Relaxed point defects in MgC3Ti6O6 (P-31m)

Each is one defect in a periodic cell, named by the atoms that it adds and removes. Nearby atoms may have rearranged, and its site needn't be the most stable one. Unless it was free, the lattice is the bulk crystal's, which may come from another functional.

One interstitial He atom (C9HeMg3O18Ti18), relaxed in r2SCAN with the lattice free:
49
Lattice="7.7621 4.4815 0 -15.5242 0 0 -25.8737 0 7.4926" pbc="T T T"
Ti -18.959 0.001 1.211
Ti -8.61 0 1.213
Ti -16.395 1.506 1.211
Ti -11.214 1.502 1.208
Ti -6.045 1.507 1.213
Ti -13.805 2.981 1.208
Ti -8.632 2.975 1.213
Ti -3.457 2.974 1.211
Ti -6.029 4.48 1.208
O -22.329 0.001 2.304
O -19.883 1.416 2.301
O -14.728 1.409 2.289
O -9.534 1.411 2.304
O -17.293 3.067 2.301
O -12.115 3.087 2.289
O -6.948 3.07 2.304
O -9.397 4.48 2.301
O -4.206 4.467 2.289
Mg -20.699 0.019 3.709
He -12.937 1.494 3.707
Mg -18.095 4.472 3.709
Mg -7.779 4.472 3.709
O -19.069 0.001 5.113
O -26.669 1.408 5.128
O -21.515 1.417 5.116
O -16.34 1.411 5.113
O -24.105 3.066 5.116
O -18.926 3.07 5.113
O -13.759 3.088 5.128
O -21.669 4.466 5.128
O -16.477 4.48 5.116
Ti -32.788 0.001 6.204
Ti -22.439 0.001 6.205
Ti -30.184 1.501 6.21
Ti -25.003 1.507 6.205
Ti -19.829 1.506 6.204
Ti -27.593 2.982 6.21
Ti -22.417 2.974 6.205
Ti -17.242 2.975 6.204
Ti -19.844 4.479 6.21
C -36.221 0.001 7.455
C -31.051 0.001 7.455
C -33.636 1.494 7.455
C -28.461 1.494 7.451
C -23.286 1.494 7.458
C -31.05 2.987 7.455
C -25.874 2.989 7.455
C -20.698 2.987 7.455
C -18.112 4.479 7.455
